Relaxed point defects in HfMnO3 (Pba2)

Each is one defect in a periodic cell, named by the atoms that it adds and removes. Nearby atoms may have rearranged, and its site needn't be the most stable one. Unless it was free, the lattice is the bulk crystal's, which may come from another functional.

One O vacancy (Hf32Mn32O95), relaxed in r2SCAN+U:
159
Lattice="9.994 0 0 19.988 10.0178 0 0 0 19.8357" pbc="T T T"
Mn 12.505 2.201 0.005
Mn 7.508 2.81 0.003
Mn 22.481 7.208 0.008
Mn 17.486 7.812 0.006
Hf 4.999 0.001 0.37
Hf 10.004 5.009 0.375
O 6.536 1.24 1.036
O 11.538 3.768 1.039
O 18.459 6.246 1.039
O 23.455 8.78 1.036
O 11.096 0.818 1.176
O 16.094 4.189 1.175
O 13.907 5.836 1.177
O 18.895 9.195 1.178
O 3.849 1.311 1.605
O 8.843 3.697 1.6
O 21.158 6.316 1.599
O 26.144 8.705 1.606
Hf 7.498 0.011 2.465
Mn 5.322 2.543 2.508
Mn 10.331 2.488 2.489
Hf 12.522 5 2.483
Hf 17.49 4.998 2.481
Mn 19.671 7.526 2.482
Mn 24.66 7.49 2.497
Hf 22.491 10.015 2.473
O 8.768 1.411 3.428
O 13.769 3.607 3.438
O 21.223 8.606 3.431
O 16.222 6.409 3.465
O 6.198 0.925 3.81
O 11.2 4.076 3.805
O 18.8 5.941 3.799
O 23.788 9.082 3.809
O 11.711 1.326 3.867
O 16.716 3.676 3.867
O 13.288 6.334 3.876
O 18.279 8.702 3.876
Mn 10.004 0.008 4.647
Mn 15.056 5.15 4.845
Hf 12.542 2.86 4.944
Hf 17.474 7.176 4.941
Hf 7.531 2.15 4.952
Hf 22.454 7.857 4.956
Mn 9.995 4.999 5.25
Mn 24.982 10.013 5.256
O 8.945 1.066 6.139
O 3.471 1.363 6.054
O 8.464 3.644 6.056
O 13.951 3.943 6.141
O 21.501 6.369 6.053
O 26.497 8.595 6.067
O 21.029 8.946 6.136
O 6.23 1.557 6.457
O 11.229 3.426 6.452
O 18.728 6.58 6.453
O 23.737 8.456 6.468
Mn 2.511 0.014 7.439
Hf 9.668 2.507 7.435
Hf 14.669 2.495 7.434
Mn 12.455 5.011 7.436
Mn 17.46 5.008 7.371
Hf 20.302 7.514 7.432
Mn 27.458 10.006 7.44
Hf 15.28 7.528 7.451
O 11.138 1.409 8.388
O 16.138 3.593 8.377
O 13.832 6.407 8.375
O 18.834 8.608 8.381
O 4.068 1.015 8.738
O 9.055 3.995 8.728
O 20.909 6.029 8.733
O 25.921 9.007 8.735
O 8.559 1.303 8.843
O 13.558 3.698 8.841
O 16.413 6.305 8.777
O 21.412 8.71 8.839
Hf 9.99 0 9.549
Hf 14.985 5.001 9.533
Mn 12.496 2.198 9.92
Mn 7.503 2.813 9.911
Mn 22.469 7.208 9.919
Mn 17.476 7.814 9.905
Hf 4.995 0.004 10.287
Hf 19.976 5.007 10.274
O 11.52 3.77 10.943
O 18.439 6.248 10.937
O 23.449 8.778 10.948
O 6.529 1.244 10.952
O 11.089 0.818 11.091
O 16.085 4.197 11.08
O 13.887 5.826 11.078
O 18.888 9.195 11.089
O 3.84 1.309 11.516
O 8.834 3.702 11.514
O 21.135 6.317 11.51
O 26.14 8.707 11.508
Hf 7.495 0.004 12.387
Mn 5.326 2.526 12.402
Mn 10.32 2.486 12.402
Hf 12.488 5.004 12.381
Hf 17.483 5.015 12.385
Mn 19.655 7.533 12.4
Mn 24.653 7.492 12.398
Hf 22.483 10.012 12.389
O 8.763 1.41 13.343
O 13.758 3.6 13.34
O 16.218 6.421 13.343
O 21.217 8.605 13.343
O 6.195 0.933 13.722
O 11.191 4.074 13.718
O 18.787 5.944 13.716
O 23.786 9.083 13.72
O 11.704 1.324 13.783
O 16.699 3.684 13.778
O 13.276 6.334 13.774
O 18.275 8.694 13.781
Mn -0.001 -0.001 14.565
Mn 14.988 5.011 14.563
Hf 7.53 2.158 14.87
Hf 12.528 2.852 14.869
Hf 17.454 7.166 14.87
Hf 22.452 7.859 14.87
Mn 4.997 -0.001 15.174
Mn 19.987 5.01 15.171
O 3.467 1.36 15.975
O 8.464 3.65 15.974
O 21.52 6.367 15.974
O 26.517 8.658 15.976
O 8.943 1.069 16.052
O 13.941 3.94 16.051
O 16.042 6.078 16.052
O 21.04 8.948 16.052
O 6.229 1.585 16.369
O 11.226 3.425 16.368
O 18.759 6.594 16.366
O 23.755 8.432 16.368
Mn 2.527 0.007 17.361
Hf 9.671 2.501 17.354
Hf 14.668 2.509 17.353
Mn 12.467 5.016 17.362
Mn 17.521 5.002 17.362
Hf 15.318 7.51 17.354
Hf 20.315 7.516 17.354
Mn 27.458 10.01 17.363
O 11.142 1.408 18.305
O 16.14 3.6 18.304
O 13.848 6.418 18.305
O 18.845 8.607 18.306
O 4.075 1.022 18.658
O 9.074 3.987 18.659
O 20.915 6.029 18.656
O 25.913 8.995 18.66
O 8.561 1.299 18.761
O 13.559 3.709 18.76
O 16.431 6.31 18.758
O 21.427 8.716 18.76
Hf 14.996 5.01 19.468
Hf 19.992 10.017 19.469
